Relaxed structures: amorphous Fe51B26Co12P11

A learned potential made each cell by melting and quenching, and DFT then relaxed it at 0 K.

A cell of the glass, with its volume free (B25Co12Fe50P11), relaxed in r2SCAN:
98
Lattice="9.9342 0 0 0 9.9342 0 0 0 9.9342" pbc="T T T"
P 1.79 0.519 0.116
P 0.56 7.66 0.079
Fe 9.787 3.833 0.162
Co 7.609 5.152 0.205
Fe 3.571 2.071 0.643
Fe 9.172 1.422 0.655
B 6.079 1.679 0.701
Fe 5.347 3.791 0.927
P 4.163 7.783 0.856
P 3.044 4.407 1.004
Fe 6.503 7.13 1.032
Fe 8.221 8.871 1.341
Fe 5.608 9.473 1.322
Fe 1.392 2.064 1.746
Fe 9.278 6.602 1.732
Fe 0.597 9.303 1.67
B 7.272 0.825 1.78
B 8.734 4.593 1.795
Fe 2.205 7.092 1.854
Fe 7.453 2.984 2.013
Fe 2.99 9.593 1.987
B 9.541 3.085 2.173
Fe 1.104 4.692 2.321
Fe 5.33 1.636 2.568
Co 6.954 5.378 2.629
B 3.151 1.63 2.727
Fe 9.085 1.123 2.928
Fe 3.7 3.543 2.918
B 7.554 7.332 2.905
B 5.716 3.793 2.957
Fe 5.35 7.205 3.317
B 1.43 8.445 3.298
P 4.804 9.468 3.433
B 7.262 1.494 3.535
Fe 7.002 9.277 3.547
B 0.505 2.755 3.62
Fe 9.258 8.369 3.642
Fe 1.534 0.526 3.799
Fe 9.007 4.827 3.816
Fe 3.146 5.714 3.875
B 2.224 2.541 3.983
Fe 0.988 6.622 4.153
Fe 3.176 8.295 4.271
Fe 3.864 1.296 4.606
Fe 6.101 2.63 4.653
Fe 5.32 4.887 4.711
P 9.327 0.393 4.907
B 3.444 3.532 4.949
Co 8.88 2.648 5.049
Fe 1.319 4.13 4.965
Fe 6.974 6.669 5.134
B 4.425 6.701 5.213
P 6.048 0.533 5.35
Co 0.97 8.864 5.61
P 7.356 4.094 5.73
P 9.338 7.261 5.707
B 2.771 9.793 5.748
Fe 7.971 8.947 6.001
Fe 9.373 5.158 6.121
Fe 5.331 8.373 6.133
B 1.406 5.913 6.157
Co 3.187 4.987 6.283
Fe 2.395 2.324 6.424
B 0.422 2.932 6.432
Fe 2.782 7.476 6.439
Fe 4.766 3.136 6.682
Co 4.251 0.685 6.888
Co 9.825 0.984 6.869
Fe 7.061 1.466 7.143
Fe 4.906 6.161 7.232
B 6.751 7.246 7.359
Fe 7.248 5.282 7.538
Co 8.812 3.226 7.559
B 3.926 8.765 7.639
Fe 1.201 4.455 7.692
Fe 2 9.811 7.736
Fe 0.614 7.144 7.767
B 6.951 8.909 7.779
B 8.429 9.744 7.814
B 5.575 0.019 8.133
B 2.799 5.91 8.119
B 3.276 1.799 8.295
B 8.79 1.422 8.546
P 9.2 5.338 8.514
Fe 1.076 2.209 8.635
Fe 3.331 3.832 8.66
P 5.678 4.28 8.667
Fe 5.297 2.006 8.79
Fe 5.441 8.078 8.909
B 6.298 6.292 8.986
Fe 8.201 7.543 9.009
Co 2.808 7.684 8.985
Co 9.888 9.565 9.096
Fe 7.44 2.858 9.407
Fe 3.922 9.909 9.42
Fe 7.202 0.213 9.494
Co 4.349 5.86 9.672
Co 1.625 5.642 9.835

A cell of the glass, with its volume free (B27Co12Fe52P11), relaxed in r2SCAN:
102
Lattice="10.0315 0 0 0 10.0315 0 0 0 10.0315" pbc="T T T"
B 2.562 3.684 0.33
Fe 2.341 9.69 0.303
Fe 6.458 2.093 0.392
B 2.328 6.885 0.502
P 7.899 7.978 0.543
B 7.408 0.059 0.731
Fe 8.997 1.757 0.771
Fe 9.044 5.63 0.876
Co 1.467 5.051 1.225
Fe 0.525 7.731 1.24
Co 3.997 1.479 1.267
Fe 3.944 5.679 1.308
Fe 6.448 6.228 1.346
B 0.628 0.272 1.422
P 5.505 3.968 1.423
B 4.263 9.506 1.464
Fe 1.406 2.322 1.555
B 9.865 3.836 1.577
B 5.775 0.583 1.747
Fe 7.713 3.766 1.947
Fe 3.081 7.991 2.072
Fe 9.033 9.318 2.218
B 8.492 7.204 2.286
Fe 6.364 8.672 2.251
Fe 3.298 3.594 2.443
Co 7.527 1.021 2.576
B 7.986 5.622 2.712
Fe 2.423 0.232 2.859
B 0.269 0.922 3.015
B 1.232 3.98 2.967
P 4.769 7.083 3.024
Fe 5.519 2.456 3.092
Co 9.573 2.837 3.275
Fe 0.053 5.73 3.267
Fe 4.775 0.119 3.507
Fe 5.497 4.885 3.532
P 1.431 7.916 3.458
Fe 2.629 5.713 3.561
B 3.649 1.852 3.721
P 7.54 2.771 3.941
Fe 6.896 6.936 3.853
Fe 1.722 2.26 4.138
Fe 9.383 7.851 4.184
P 7.616 9.227 4.163
Fe 8.101 4.876 4.605
B 9.914 1.369 4.652
Fe 3.331 8.514 4.651
Co 3.723 3.679 4.928
Co 6.839 0.99 4.979
B 4.914 1.773 5.003
Fe 1.005 9.725 4.99
Fe 0.921 4.307 5.134
Fe 4.462 6.318 5.15
Fe 5.681 8.534 5.304
B 6.286 5.433 5.483
Co 6.199 3.316 5.592
Fe 1.658 7.036 5.586
Fe 3.073 0.951 5.739
P 9.586 6.155 5.717
Fe 8.892 2.867 5.797
B 0.935 1.744 6.012
Fe 7.758 7.372 6.135
P 2.825 5.283 6.387
B 4.15 9.257 6.439
B 4.426 2.711 6.5
Fe 9.175 0.675 6.651
B 5.895 6.78 6.656
B 2.368 8.881 6.655
B 7.306 1.697 6.803
Co 0.105 8.353 6.83
Co 5.371 0.896 6.85
Fe 7.572 5.024 7.043
Fe 2.262 3.119 7.078
Fe 4.979 4.873 7.209
Fe 3.925 7.311 7.34
B 0.298 2.408 7.463
Fe 0.827 5.615 7.534
Fe 5.894 8.783 7.738
Fe 1.336 0.416 7.754
B 3.842 1.912 7.849
P 8.181 8.858 7.783
Fe 6.047 2.795 8.06
Fe 8.442 2.921 8.159
Fe 3.582 9.806 8.281
Fe 1.723 7.885 8.603
Co 7.552 0.714 8.692
B 9.625 1.402 8.744
Fe 6.844 6.807 8.716
P 8.988 4.976 8.816
Fe 9.253 7.199 8.894
Fe 2.728 5.381 8.971
B 4.69 1.42 9.245
Fe 0.633 3.487 9.346
P 4.966 5.828 9.331
Co 2.593 1.946 9.375
Fe 4.393 3.546 9.574
Fe 6.899 4.468 9.6
Fe 9.688 9.469 9.625
B 0.875 6.235 9.723
Fe 4.082 7.867 9.823
B 0.861 1.123 9.907
Co 5.521 9.811 9.934

A cell of the glass, with its volume free (B25Co12Fe50P11), relaxed in r2SCAN:
98
Lattice="9.9495 0 0 0 9.9495 0 0 0 9.9495" pbc="T T T"
B 4.72 5.949 0.082
B 1.359 3.842 0.515
Fe 3.457 4.144 0.584
Fe 9.848 2.261 0.796
Fe 2.341 1.293 0.884
P 5.728 3.025 0.972
Co 1.466 8.498 1.021
Fe 8.422 5.89 1.128
Co 9.459 0.016 1.248
Fe 7.079 0.941 1.22
P 4.674 9.735 1.212
Fe 5.034 7.509 1.327
Co 7.387 8.443 1.332
Fe 5.909 5.15 1.436
Fe 1.294 5.765 1.406
B 9.852 4.229 1.485
P 9.493 7.751 1.526
Fe 7.868 3.51 1.594
B 6.766 6.808 2.169
P 3.054 7.622 2.187
Fe 4.691 1.597 2.365
Fe 1.675 3.454 2.446
B 8.518 1.68 2.72
Fe 3.514 5.462 2.706
B 9.6 3.03 2.836
B 0.64 9.199 2.796
B 7.358 5.214 2.938
Co 0.609 1.218 3.066
Fe 5.803 9.153 3.096
Co 2.591 9.541 3.16
P 2.735 1.748 3.3
Fe 9.51 5.108 3.326
Fe 5.527 3.699 3.372
Fe 8.367 7.169 3.441
Fe 8.425 9.598 3.354
B 1.626 5.126 3.469
Fe 1.153 7.188 3.565
Fe 6.651 1.419 3.901
Fe 5.892 6.337 3.906
Co 7.962 3.424 4.035
Fe 3.489 3.251 4.737
Fe 0.689 3.542 4.744
B 7.714 5.469 4.69
P 4.298 5.347 4.932
Fe 0.75 9.172 4.901
Fe 9.091 1.296 5.019
Fe 4.426 0.444 5.088
Fe 3.126 8.146 5.084
P 5.407 8.139 5.065
Fe 1.864 1.307 5.285
Fe 2.167 5.505 5.361
P 8.647 8.4 5.364
B 5.428 2.3 5.495
Fe 6.178 4.405 5.621
B 8.713 4.196 5.715
Co 9.298 6.265 5.74
Fe 6.914 9.721 5.662
B 1.265 7.262 5.791
Co 7.466 2.445 6.256
Fe 6.926 6.882 6.3
B 1.988 3.232 6.445
B 0.45 0.45 6.646
Fe 3.703 2.027 6.917
Fe 9.88 2.699 6.863
Fe 2.435 9.428 7.066
Fe 0.748 4.975 7.24
Fe 0.201 8.289 7.202
Fe 5.036 8.407 7.241
B 1.699 1.53 7.278
Fe 5.949 0.95 7.428
P 5.636 3.151 7.41
Co 8.548 0.655 7.506
Fe 3.392 4.477 7.521
Fe 2.516 6.934 7.491
Fe 7.779 4.676 7.555
B 7.011 9.103 7.749
B 4.212 0.213 7.979
P 8.771 6.581 7.985
P 4.634 6.357 8.125
B 2.764 1.078 8.602
B 9.474 2.256 8.748
Fe 1.761 2.983 8.697
B 1.587 8.329 8.839
Fe 0.778 0.375 8.949
B 7.167 0.476 9.02
Co 7.41 2.565 9.054
Co 5.574 4.426 9.057
Fe 8.47 8.626 9.141
B 1.77 5.104 9.224
Fe 9.496 4.356 9.343
Fe 0.485 6.772 9.341
Fe 6.674 6.811 9.327
Fe 4.521 1.853 9.434
Co 5.78 9.18 9.407
B 8.724 0.89 9.549
Fe 3.283 9.214 9.515
B 7.405 4.68 9.719
Fe 2.95 6.778 9.875

A cell of the glass, with its volume free (B27Co12Fe52P11), relaxed in r2SCAN:
102
Lattice="10.0341 0 0 0 10.0341 0 0 0 10.0341" pbc="T T T"
P 0.788 3.543 0.114
B 8.207 0.016 0.242
Fe 7.011 6.791 0.374
Fe 3.791 8.496 0.366
Fe 5.507 3.333 0.48
Fe 1.307 9.501 0.486
Fe 6.207 9.342 0.632
Fe 7.952 4.114 0.656
Fe 9.64 5.816 0.775
Co 7.418 1.645 1.187
Fe 8.979 8.282 1.233
Fe 1.553 7.254 1.415
B 5.363 7.466 1.366
B 1.055 1.336 1.504
P 3.588 4.715 1.673
Co 2.24 3.04 1.795
Fe 3.091 0.686 1.948
Fe 9.699 3.041 1.991
Fe 9.299 0.469 2.082
P 5.501 1.333 2.083
B 7.906 6.004 2.09
Fe 5.817 5.418 2.168
B 2.819 8.725 2.226
Fe 3.728 6.856 2.457
B 9.025 4.851 2.61
Fe 1.256 5.047 2.601
Fe 4.877 9.106 2.581
Fe 7 7.745 2.764
Fe 4.639 3.241 2.9
Fe 7.21 3.525 2.945
Co 0.965 9.117 3.015
Fe 7.197 0.075 3.241
Fe 9.629 6.814 3.222
B 8.9 8.758 3.295
Co 1.006 1.566 3.533
P 3.069 2.048 3.787
P 8.74 2.053 3.785
P 1.893 6.917 3.77
B 5.637 4.524 4.101
Co 4.933 0.945 4.272
Fe 3.55 5.196 4.33
Fe 7.558 5.562 4.269
Fe 5.37 6.909 4.373
Fe 3.318 9.072 4.385
Fe 9.83 4.337 4.505
B 5.772 9.038 4.489
Fe 9.218 0.109 4.809
B 1.311 9.997 4.85
Fe 7.896 7.955 5.073
B 9.458 6.365 5.18
Fe 0.701 8.042 5.202
Fe 4.112 3.117 5.469
Co 7.936 3.147 5.585
Fe 6.963 0.216 5.743
Fe 0.203 2.208 5.673
P 1.941 3.769 5.72
Co 2.999 7.148 5.775
Fe 2.443 1.335 5.856
P 6.021 2.163 5.954
Fe 5.935 4.543 6.114
B 6.6 6.55 6.1
B 2.324 9.116 6.242
B 4.793 6.363 6.319
Fe 0.939 5.633 6.518
Fe 5.576 8.316 6.531
B 9.468 7.442 6.627
Fe 8.358 5.539 6.663
Fe 0.56 0.014 6.807
Fe 4.462 0.332 6.799
B 8.554 9.379 6.766
B 9.294 3.651 7.026
Fe 3.702 4.908 7.239
Fe 8.662 1.502 7.443
Co 7.791 7.707 7.632
Fe 1.246 7.784 7.627
Co 0.947 2.699 7.843
P 3.182 1.981 7.928
Co 5.241 2.553 7.962
Co 5.978 6.168 8.032
Fe 3.806 7.509 8.027
Fe 7.442 3.857 8.132
Fe 6.714 10.002 8.169
Fe 2.649 9.699 8.334
P 2.148 5.782 8.535
B 5.219 4.396 8.592
Fe 9.934 4.913 8.607
B 4.784 9.274 8.649
B 0.79 0.701 8.663
Fe 9.438 9.212 8.743
B 7.971 5.708 8.885
B 5.946 8.026 8.883
P 7.113 1.952 9.154
B 8.873 7.17 9.319
Fe 3.279 3.783 9.503
B 2.181 7.611 9.469
B 7.66 8.531 9.508
B 6.431 5.039 9.662
B 0.447 7.573 9.718
Fe 9.524 1.619 9.849
Co 2.073 1.686 9.81
Fe 4.504 1.005 9.851
Fe 4.419 5.994 9.979
